Relaxed structures: Pmmn TaNi3(010) on F-43m BAs(100)

5 cells of TaNi3(010) on 8 of BAs(100), with [10-2] along [001]; the film is strained by +1.8% and −4.8% in the plane and +1.7% along its normal. The learned potential PET-MAD placed the film on the substrate, for up to three pairs of terminations. DFT then relaxed up to 6 Å on each side of the interface, with the rest of the substrate held and the rest of the film rigid, and the same atoms of each slab alone.

The interface (80 As, 80 B, 75 Ni and 25 Ta atoms), relaxed in r2SCAN+rVV10:
260
Lattice="6.7606 6.7606 0 -6.7606 6.7606 0 0 0 50.4" pbc="T T F"
As -3.383 4.646 6.991
As 3.378 4.646 6.991
As -3.382 8.893 6.991
As 3.379 8.893 6.991
B -4.37 5.006 8.735
B -2.394 5.01 8.736
B 2.39 5.006 8.735
B 4.367 5.01 8.736
B -4.374 8.517 8.729
B -2.389 8.52 8.732
B 2.387 8.517 8.729
B 4.371 8.52 8.732
As -4.964 6.762 9.612
As -1.793 6.765 9.61
As 1.796 6.762 9.612
As 4.967 6.765 9.61
As -1.741 3.385 9.746
As 1.741 3.38 9.747
As -1.741 10.146 9.746
As 1.741 10.141 9.747
B 0 0.001 10.755
B 0 6.762 10.755
B 0 3.382 10.867
B 0 10.142 10.867
B -3.379 3.38 11.049
B 3.381 3.38 11.049
B -3.379 6.762 10.986
B 3.382 6.762 10.986
As 0.001 1.676 12.052
As 0.001 5.089 12.052
As 0.001 8.436 12.052
As 0.001 11.85 12.052
As -3.38 5.082 12.157
As 3.381 5.082 12.157
As -3.38 8.44 12.157
As 3.381 8.44 12.157
B -1.69 1.69 13.295
B 1.69 1.69 13.295
B -5.07 5.07 13.295
B -1.69 5.07 13.295
B 1.69 5.07 13.295
B 5.07 5.07 13.295
B -1.69 8.451 13.295
B 1.69 8.451 13.295
As -1.69 3.38 14.49
As 1.69 3.38 14.49
As -5.07 6.761 14.49
As -1.69 6.761 14.49
As 1.69 6.761 14.49
As 5.07 6.761 14.49
As -1.69 10.141 14.49
As 1.69 10.141 14.49
B 0 0 15.685
B -3.38 3.38 15.685
B 0 3.38 15.685
B 3.38 3.38 15.685
B -3.38 6.761 15.685
B 0 6.761 15.685
B 3.38 6.761 15.685
B 0 10.141 15.685
As 0 1.69 16.881
As -3.38 5.07 16.881
As 0 5.07 16.881
As 3.38 5.07 16.881
As -3.38 8.451 16.881
As 0 8.451 16.881
As 3.38 8.451 16.881
As 0 11.831 16.881
B -1.69 1.69 18.076
B 1.69 1.69 18.076
B -5.07 5.07 18.076
B -1.69 5.07 18.076
B 1.69 5.07 18.076
B 5.07 5.07 18.076
B -1.69 8.451 18.076
B 1.69 8.451 18.076
As -1.69 3.38 19.271
As 1.69 3.38 19.271
As -5.07 6.761 19.271
As -1.69 6.761 19.271
As 1.69 6.761 19.271
As 5.07 6.761 19.271
As -1.69 10.141 19.271
As 1.69 10.141 19.271
B 0 0 20.466
B -3.38 3.38 20.466
B 0 3.38 20.466
B 3.38 3.38 20.466
B -3.38 6.761 20.466
B 0 6.761 20.466
B 3.38 6.761 20.466
B 0 10.141 20.466
As 0 1.69 21.661
As -3.38 5.07 21.661
As 0 5.07 21.661
As 3.38 5.07 21.661
As -3.38 8.451 21.661
As 0 8.451 21.661
As 3.38 8.451 21.661
As 0 11.831 21.661
B -1.69 1.69 22.856
B 1.69 1.69 22.856
B -5.07 5.07 22.856
B -1.69 5.07 22.856
B 1.69 5.07 22.856
B 5.07 5.07 22.856
B -1.69 8.451 22.856
B 1.69 8.451 22.856
As -1.69 3.38 24.051
As 1.69 3.38 24.051
As -5.07 6.761 24.051
As -1.69 6.761 24.051
As 1.69 6.761 24.051
As 5.07 6.761 24.051
As -1.69 10.141 24.051
As 1.69 10.141 24.051
B 0 0 25.246
B -3.38 3.38 25.246
B 0 3.38 25.246
B 3.38 3.38 25.246
B -3.38 6.761 25.246
B 0 6.761 25.246
B 3.38 6.761 25.246
B 0 10.141 25.246
As -0.002 1.685 26.445
As -0.013 5.065 26.418
As 3.378 5.071 26.417
As -0.019 8.445 26.431
As 3.376 8.45 26.444
As 0.018 11.839 26.422
As -3.378 5.082 26.455
As -3.378 8.445 26.475
B -1.688 1.689 27.65
B 1.67 5.042 27.571
B -1.681 5.097 27.644
B 5.087 5.087 27.566
B 1.666 8.432 27.597
B 1.667 1.68 27.664
B -1.674 8.447 27.676
B 1.696 11.823 27.651
As 1.698 6.713 28.748
As -1.746 3.404 28.824
As 1.568 3.387 28.818
As 5.197 6.732 28.807
As 1.54 10.121 28.796
As -1.703 10.222 28.79
As -1.536 6.725 28.922
As -5.038 6.753 28.898
B 3.457 6.653 29.836
B 3.291 3.438 29.891
B 3.22 10.027 29.923
B -0.103 3.462 30.125
B -3.229 6.737 30.076
B -0.1 10.264 30.062
B 0.207 6.555 30.161
B -6.718 6.736 30.195
As 3.032 8.274 30.975
As -2.753 8.524 30.955
As 3.14 5.076 31.137
Ni 0.008 1.802 31.314
As -4.289 4.502 31.537
Ni 0.171 11.755 31.586
Ta -1.891 3.312 31.667
Ta -4.853 7.161 31.761
Ni 2.343 3.02 31.898
Ta 0.451 5.075 31.915
Ta 5.071 6.753 31.934
Ni -2.544 5.903 31.976
Ni 1.156 7.549 31.956
Ta -0.523 9.205 32.035
Ni -2.064 11.025 32.996
Ni 3.336 8.281 33.24
Ni 2.653 5.828 33.289
Ni -0.746 6.885 33.344
Ni -2.76 8.437 33.273
Ni 1.42 9.907 33.256
Ni 0.526 2.855 33.387
Ni 0.059 0.327 33.461
Ni -4.806 5.507 33.543
Ni -1.317 4.541 33.578
Ta 2.661 3.525 34.507
Ni 4.625 6.446 34.502
Ni -0.807 9.163 34.536
Ta -1.428 2.137 34.609
Ni -3.412 3.732 34.575
Ni 0.658 5.106 34.612
Ta 1.269 7.602 34.57
Ni -4.79 7.843 34.567
Ta -0.155 11.594 34.559
Ta -2.786 6.256 34.674
Ni 2.696 5.798 35.825
Ni 1.322 9.859 35.817
Ni -0.018 0.367 35.89
Ni 0.655 2.849 35.886
Ni -1.337 4.433 35.946
Ni -4.805 5.539 35.94
Ni -0.707 6.909 35.899
Ni 3.325 8.256 35.869
Ni -2.716 8.527 35.851
Ni -2.1 10.982 35.868
Ni 2.738 3.551 37.138
Ta -3.38 3.76 37.114
Ta 4.733 6.472 37.127
Ta -4.722 7.829 37.132
Ta -0.664 9.182 37.131
Ni -1.315 2.193 37.16
Ta 0.707 5.127 37.154
Ni -2.682 6.258 37.182
Ni 1.388 7.622 37.15
Ni 0.005 11.654 37.152
Ni -0.018 0.382 38.447
Ni 0.642 2.853 38.424
Ni -1.37 4.438 38.447
Ni -4.767 5.558 38.424
Ni 2.686 5.79 38.447
Ni -0.711 6.91 38.424
Ni 3.346 8.262 38.424
Ni -2.722 8.494 38.447
Ni 1.334 9.846 38.447
Ni -2.063 10.966 38.424
Ta -1.405 2.17 39.73
Ta 2.651 3.522 39.73
Ni -3.461 3.738 39.709
Ni 0.595 5.09 39.709
Ta -2.757 6.227 39.73
Ni 4.651 6.442 39.709
Ta 1.299 7.579 39.73
Ni -4.813 7.794 39.709
Ni -0.757 9.146 39.709
Ta -0.053 11.635 39.73
Ni -0.024 0.379 40.952
Ni 0.646 2.856 40.973
Ni -1.377 4.435 40.952
Ni -4.762 5.56 40.973
Ni 2.68 5.787 40.952
Ni -0.706 6.912 40.973
Ni 3.351 8.264 40.973
Ni -2.729 8.492 40.952
Ni 1.328 9.844 40.952
Ni -2.058 10.968 40.973
Ni -1.294 2.206 42.339
Ni 2.763 3.558 42.339
Ta -3.388 3.764 42.25
Ta 0.668 5.117 42.25
Ni -2.646 6.263 42.339
Ta 4.725 6.469 42.25
Ni 1.41 7.615 42.339
Ta -4.74 7.821 42.25
Ta -0.684 9.173 42.25
Ni 0.058 11.671 42.339
Ni 0.682 2.865 43.448
Ni -4.726 5.569 43.448
Ni -0.67 6.921 43.448
Ni 3.387 8.274 43.448
Ni -2.022 10.978 43.448
Ni -0.008 0.379 43.47
Ni -1.36 4.435 43.47
Ni 2.696 5.787 43.47
Ni -2.712 8.492 43.47
Ni 1.344 9.844 43.47

The strained slab of Pmmn TaNi3(010) alone (75 Ni and 25 Ta atoms), relaxed in r2SCAN+rVV10:
100
Lattice="6.7606 6.7606 0 -6.7606 6.7606 0 0 0 25.6" pbc="T T F"
Ni -1.359 2.188 7.055
Ni 2.697 3.54 7.055
Ni -2.711 6.244 7.055
Ni 1.345 7.596 7.055
Ni -0.007 11.652 7.055
Ta -3.305 3.793 7.212
Ta 0.751 5.145 7.212
Ta 4.808 6.497 7.212
Ta -4.657 7.849 7.212
Ta -0.601 9.201 7.212
Ni 0.605 2.846 8.273
Ni -4.803 5.55 8.273
Ni -0.747 6.902 8.273
Ni 3.309 8.254 8.273
Ni -2.099 10.958 8.273
Ni 0.009 0.394 8.367
Ni -1.343 4.45 8.367
Ni 2.713 5.802 8.367
Ni -2.695 8.507 8.367
Ni 1.361 9.859 8.367
Ta -1.435 2.165 9.569
Ta 2.621 3.517 9.569
Ni -3.457 3.746 9.618
Ni 0.599 5.098 9.618
Ta -2.787 6.221 9.569
Ni 4.656 6.45 9.618
Ta 1.269 7.573 9.569
Ni -4.809 7.802 9.618
Ni -0.753 9.154 9.618
Ta -0.083 11.63 9.569
Ni -0.014 0.382 10.907
Ni 0.619 2.847 10.905
Ni -1.366 4.438 10.907
Ni -4.789 5.551 10.905
Ni 2.69 5.79 10.907
Ni -0.733 6.904 10.905
Ni 3.324 8.256 10.905
Ni -2.719 8.495 10.907
Ni 1.338 9.847 10.907
Ni -2.085 10.96 10.905
Ni -1.333 2.194 12.177
Ni 2.724 3.546 12.177
Ta -3.376 3.767 12.191
Ta 0.68 5.119 12.191
Ni -2.685 6.251 12.177
Ta 4.737 6.471 12.191
Ni 1.372 7.603 12.177
Ta -4.728 7.824 12.191
Ta -0.672 9.176 12.191
Ni 0.02 11.659 12.177
Ni -0.028 0.379 13.48
Ni 0.631 2.851 13.457
Ni -1.38 4.436 13.48
Ni -4.777 5.555 13.457
Ni 2.676 5.788 13.48
Ni -0.721 6.907 13.457
Ni 3.336 8.26 13.457
Ni -2.732 8.492 13.48
Ni 1.324 9.844 13.48
Ni -2.073 10.964 13.457
Ni -3.471 3.735 14.743
Ni 0.585 5.088 14.743
Ni 4.641 6.44 14.743
Ni -4.824 7.792 14.743
Ni -0.767 9.144 14.743
Ta -1.415 2.168 14.764
Ta 2.641 3.52 14.764
Ta -2.767 6.224 14.764
Ta 1.289 7.577 14.764
Ta -0.063 11.633 14.764
Ni -0.035 0.377 15.986
Ni 0.636 2.854 16.006
Ni -1.387 4.433 15.986
Ni -4.772 5.558 16.006
Ni 2.67 5.785 15.986
Ni -0.716 6.91 16.006
Ni 3.34 8.262 16.006
Ni -2.739 8.489 15.986
Ni 1.318 9.842 15.986
Ni -2.068 10.966 16.006
Ta -3.398 3.762 17.283
Ta 0.658 5.114 17.283
Ta 4.715 6.467 17.283
Ta -4.75 7.819 17.283
Ta -0.694 9.171 17.283
Ni -1.304 2.204 17.372
Ni 2.752 3.556 17.372
Ni -2.656 6.261 17.372
Ni 1.4 7.613 17.372
Ni 0.048 11.669 17.372
Ni -0.018 0.377 18.503
Ni 0.672 2.863 18.481
Ni -1.371 4.433 18.503
Ni -4.736 5.567 18.481
Ni 2.686 5.785 18.503
Ni -0.68 6.919 18.481
Ni 3.376 8.272 18.481
Ni -2.723 8.49 18.503
Ni 1.334 9.842 18.503
Ni -2.032 10.976 18.481

The interface (80 As, 80 B, 75 Ni and 25 Ta atoms), relaxed in r2SCAN+rVV10:
260
Lattice="6.7606 6.7606 0 -6.7606 6.7606 0 0 0 50.4" pbc="T T F"
As -3.383 4.646 6.962
As 3.378 4.646 6.962
As -3.382 8.893 6.962
As 3.379 8.893 6.962
B -4.37 5.006 8.705
B -2.394 5.01 8.707
B 2.39 5.006 8.705
B 4.367 5.01 8.707
B -4.374 8.517 8.699
B -2.389 8.52 8.702
B 2.387 8.517 8.699
B 4.371 8.52 8.702
As -4.964 6.762 9.583
As -1.793 6.765 9.58
As 1.796 6.762 9.583
As 4.967 6.765 9.58
As -1.741 3.385 9.717
As 1.741 3.38 9.718
As -1.741 10.146 9.717
As 1.741 10.141 9.718
B 0 0.001 10.726
B 0 6.762 10.726
B 0 3.382 10.838
B 0 10.142 10.838
B -3.379 3.38 11.019
B 3.381 3.38 11.019
B -3.379 6.762 10.957
B 3.382 6.762 10.957
As 0.001 1.676 12.022
As 0.001 5.089 12.022
As 0.001 8.436 12.022
As 0.001 11.85 12.022
As -3.38 5.082 12.128
As 3.381 5.082 12.128
As -3.38 8.44 12.128
As 3.381 8.44 12.128
B -1.69 1.69 13.266
B 1.69 1.69 13.266
B -5.07 5.07 13.266
B -1.69 5.07 13.266
B 1.69 5.07 13.266
B 5.07 5.07 13.266
B -1.69 8.451 13.266
B 1.69 8.451 13.266
As -1.69 3.38 14.461
As 1.69 3.38 14.461
As -5.07 6.761 14.461
As -1.69 6.761 14.461
As 1.69 6.761 14.461
As 5.07 6.761 14.461
As -1.69 10.141 14.461
As 1.69 10.141 14.461
B 0 0 15.656
B -3.38 3.38 15.656
B 0 3.38 15.656
B 3.38 3.38 15.656
B -3.38 6.761 15.656
B 0 6.761 15.656
B 3.38 6.761 15.656
B 0 10.141 15.656
As 0 1.69 16.851
As -3.38 5.07 16.851
As 0 5.07 16.851
As 3.38 5.07 16.851
As -3.38 8.451 16.851
As 0 8.451 16.851
As 3.38 8.451 16.851
As 0 11.831 16.851
B -1.69 1.69 18.046
B 1.69 1.69 18.046
B -5.07 5.07 18.046
B -1.69 5.07 18.046
B 1.69 5.07 18.046
B 5.07 5.07 18.046
B -1.69 8.451 18.046
B 1.69 8.451 18.046
As -1.69 3.38 19.241
As 1.69 3.38 19.241
As -5.07 6.761 19.241
As -1.69 6.761 19.241
As 1.69 6.761 19.241
As 5.07 6.761 19.241
As -1.69 10.141 19.241
As 1.69 10.141 19.241
B 0 0 20.437
B -3.38 3.38 20.437
B 0 3.38 20.437
B 3.38 3.38 20.437
B -3.38 6.761 20.437
B 0 6.761 20.437
B 3.38 6.761 20.437
B 0 10.141 20.437
As 0 1.69 21.632
As -3.38 5.07 21.632
As 0 5.07 21.632
As 3.38 5.07 21.632
As -3.38 8.451 21.632
As 0 8.451 21.632
As 3.38 8.451 21.632
As 0 11.831 21.632
B -1.69 1.69 22.827
B 1.69 1.69 22.827
B -5.07 5.07 22.827
B -1.69 5.07 22.827
B 1.69 5.07 22.827
B 5.07 5.07 22.827
B -1.69 8.451 22.827
B 1.69 8.451 22.827
As -1.69 3.38 24.022
As 1.69 3.38 24.022
As -5.07 6.761 24.022
As -1.69 6.761 24.022
As 1.69 6.761 24.022
As 5.07 6.761 24.022
As -1.69 10.141 24.022
As 1.69 10.141 24.022
B 0 0 25.217
B -3.38 3.38 25.217
B 0 3.38 25.217
B 3.38 3.38 25.217
B -3.38 6.761 25.217
B 0 6.761 25.217
B 3.38 6.761 25.217
B 0 10.141 25.217
As 0.001 1.71 26.407
As -3.379 5.073 26.384
As 0.012 5.078 26.401
As 3.373 5.068 26.445
As -0.004 8.428 26.402
As 3.381 8.442 26.425
As -3.389 8.46 26.439
As -0.024 11.828 26.375
B -1.68 5.08 27.547
B 1.661 11.839 27.514
B -1.674 1.72 27.605
B 1.659 1.742 27.635
B 1.664 5.074 27.648
B -1.67 8.42 27.613
B 1.668 8.394 27.603
B -1.669 11.826 27.616
As -5.134 6.745 28.713
As 1.601 10.133 28.666
As -1.672 3.448 28.78
As -1.659 6.707 28.8
As 5.182 6.79 28.795
As -1.662 10.095 28.817
As 1.58 3.447 28.928
As 1.692 6.741 28.909
B -3.424 6.658 29.803
B 3.301 10.214 29.773
B 3.377 3.391 29.973
B 3.497 6.814 29.971
B -0.068 6.472 30.128
B -6.682 6.697 30.085
B -0.015 10.32 30.06
B -0.159 3.565 30.24
As -3.761 8.357 30.899
As -3.811 5.046 31.048
As 3.702 8.607 30.984
As 4.454 5.069 31.077
Ni 1.532 9.843 31.173
Ni 0.026 11.905 31.396
Ni 0.827 7.509 31.517
Ni -0.331 5.108 31.589
Ni 0.684 0.885 31.794
Ni -1.068 2.628 31.881
Ni 2.864 3.806 32.046
Ni -2.418 6.625 31.967
Ni 3.173 6.597 32.05
Ni -1.722 8.948 32.08
Ni -4.73 5.791 33.097
Ni 0.793 3.128 33.179
Ta -2.498 4.294 33.232
Ta 5.545 6.998 33.176
Ni 3.399 8.706 33.236
Ta 0.307 9.644 33.234
Ni -1.804 11.154 33.248
Ta 1.398 5.572 33.324
Ni -0.6 7.154 33.316
Ta -3.939 8.289 33.394
Ni 0.791 0.848 34.518
Ni -1.177 2.45 34.502
Ni 2.904 3.824 34.527
Ni 3.534 6.315 34.51
Ni 1.544 7.86 34.539
Ni 0.167 11.937 34.478
Ni -0.547 4.909 34.591
Ni -2.532 6.502 34.556
Ni -1.828 9 34.577
Ni 2.209 10.385 34.605
Ta 0.885 3.135 35.769
Ni -2.481 4.276 35.828
Ni 1.586 5.628 35.83
Ta -4.542 5.86 35.793
Ni 5.621 6.984 35.785
Ta -0.464 7.197 35.834
Ta 3.592 8.562 35.821
Ni 0.249 9.697 35.818
Ta -1.814 11.27 35.815
Ni -3.821 8.341 35.856
Ni 0.828 0.875 37.082
Ni -1.163 2.458 37.106
Ni 2.884 3.816 37.108
Ni -0.513 4.92 37.099
Ni 3.545 6.287 37.079
Ni -2.53 6.515 37.12
Ni 1.541 7.875 37.124
Ni -1.86 8.994 37.095
Ni 2.192 10.349 37.11
Ni 0.185 11.931 37.106
Ni 0.789 3.116 38.386
Ta -2.566 4.251 38.385
Ta 1.491 5.604 38.385
Ni -4.62 5.82 38.386
Ta 5.547 6.956 38.385
Ni -0.563 7.172 38.386
Ta -3.918 8.308 38.385
Ni 3.493 8.524 38.386
Ta 0.138 9.66 38.385
Ni -1.916 11.228 38.386
Ni 0.831 0.875 39.667
Ni -1.173 2.462 39.659
Ni 2.883 3.814 39.659
Ni -0.521 4.931 39.667
Ni 3.535 6.284 39.667
Ni -2.525 6.519 39.659
Ni 1.531 7.871 39.659
Ni -1.873 8.988 39.667
Ni 2.183 10.34 39.667
Ni 0.179 11.927 39.659
Ta 0.883 3.141 40.974
Ni -2.487 4.273 40.957
Ni 1.57 5.625 40.957
Ta -4.526 5.845 40.974
Ni 5.626 6.977 40.957
Ta -0.469 7.197 40.974
Ni -3.839 8.329 40.957
Ta 3.587 8.549 40.974
Ni 0.218 9.681 40.957
Ta -1.822 11.253 40.974
Ni 0.816 0.867 42.228
Ni -0.536 4.923 42.228
Ni 3.52 6.276 42.228
Ni -1.889 8.98 42.228
Ni 2.168 10.332 42.228
Ni -1.152 2.466 42.274
Ni 2.905 3.818 42.274
Ni -2.504 6.522 42.274
Ni 1.552 7.874 42.274
Ni 0.2 11.93 42.274
Ta -2.615 4.233 43.376
Ta 1.442 5.585 43.376
Ta 5.498 6.937 43.376
Ta -3.967 8.289 43.376
Ta 0.089 9.641 43.376
Ni 0.823 3.123 43.48
Ni -4.585 5.827 43.48
Ni -0.529 7.179 43.48
Ni 3.527 8.531 43.48
Ni -1.881 11.235 43.48

The strained slab of Pmmn TaNi3(010) alone (75 Ni and 25 Ta atoms), relaxed in r2SCAN+rVV10:
100
Lattice="6.7606 6.7606 0 -6.7606 6.7606 0 0 0 25.6" pbc="T T F"
Ni 0.786 0.876 7.067
Ni -1.21 2.466 7.123
Ni 2.846 3.819 7.123
Ni -0.566 4.933 7.067
Ni 3.49 6.285 7.067
Ni -2.562 6.523 7.123
Ni 1.494 7.875 7.123
Ni -1.918 8.989 7.067
Ni 2.138 10.341 7.067
Ni 0.142 11.931 7.123
Ni 0.758 3.122 8.181
Ni -4.651 5.826 8.181
Ni -0.594 7.178 8.181
Ni 3.462 8.53 8.181
Ni -1.947 11.235 8.181
Ta -2.602 4.253 8.312
Ta 1.454 5.605 8.312
Ta 5.51 6.957 8.312
Ta -3.954 8.309 8.312
Ta 0.102 9.661 8.312
Ni 0.801 0.883 9.604
Ni -1.19 2.47 9.578
Ni 2.867 3.822 9.578
Ni -0.552 4.939 9.604
Ni 3.505 6.292 9.604
Ni -2.542 6.527 9.578
Ni 1.515 7.879 9.578
Ni -1.904 8.996 9.604
Ni 2.153 10.348 9.604
Ni 0.162 11.935 9.578
Ta 0.866 3.158 10.831
Ni -2.505 4.287 10.845
Ni 1.551 5.639 10.845
Ta -4.542 5.862 10.831
Ni 5.607 6.991 10.845
Ta -0.486 7.215 10.831
Ni -3.857 8.343 10.845
Ta 3.571 8.567 10.831
Ni 0.199 9.695 10.845
Ta -1.838 11.271 10.831
Ni 0.811 0.885 12.114
Ni -1.189 2.473 12.134
Ni 2.867 3.825 12.134
Ni -0.541 4.941 12.114
Ni 3.516 6.293 12.114
Ni -2.541 6.529 12.134
Ni 1.515 7.881 12.134
Ni -1.893 8.997 12.114
Ni 2.163 10.35 12.114
Ni 0.163 11.938 12.134
Ni 0.765 3.126 13.409
Ta -2.589 4.261 13.408
Ta 1.467 5.614 13.408
Ni -4.643 5.83 13.409
Ta 5.524 6.966 13.408
Ni -0.587 7.182 13.409
Ta -3.941 8.318 13.408
Ni 3.47 8.534 13.409
Ta 0.115 9.67 13.408
Ni -1.939 11.238 13.409
Ni 0.808 0.885 14.69
Ni -1.196 2.472 14.682
Ni 2.86 3.824 14.682
Ni -0.544 4.941 14.69
Ni 3.512 6.294 14.69
Ni -2.549 6.529 14.682
Ni 1.508 7.881 14.682
Ni -1.896 8.998 14.69
Ni 2.16 10.35 14.69
Ni 0.156 11.937 14.682
Ta 0.859 3.151 15.997
Ni -2.51 4.283 15.98
Ni 1.547 5.635 15.98
Ta -4.549 5.855 15.997
Ni 5.603 6.987 15.98
Ta -0.493 7.207 15.997
Ni -3.862 8.339 15.98
Ta 3.564 8.559 15.997
Ni 0.194 9.691 15.98
Ta -1.845 11.263 15.997
Ni 0.792 0.877 17.251
Ni -1.175 2.475 17.297
Ni 2.881 3.828 17.297
Ni -0.56 4.934 17.251
Ni 3.497 6.286 17.251
Ni -2.527 6.532 17.297
Ni 1.529 7.884 17.297
Ni -1.912 8.99 17.251
Ni 2.145 10.342 17.251
Ni 0.177 11.94 17.297
Ta -2.638 4.243 18.399
Ta 1.418 5.595 18.399
Ta 5.475 6.947 18.399
Ta -3.99 8.299 18.399
Ta 0.066 9.651 18.399
Ni 0.8 3.133 18.503
Ni -4.608 5.837 18.503
Ni -0.552 7.189 18.503
Ni 3.504 8.541 18.503
Ni -1.904 11.245 18.503
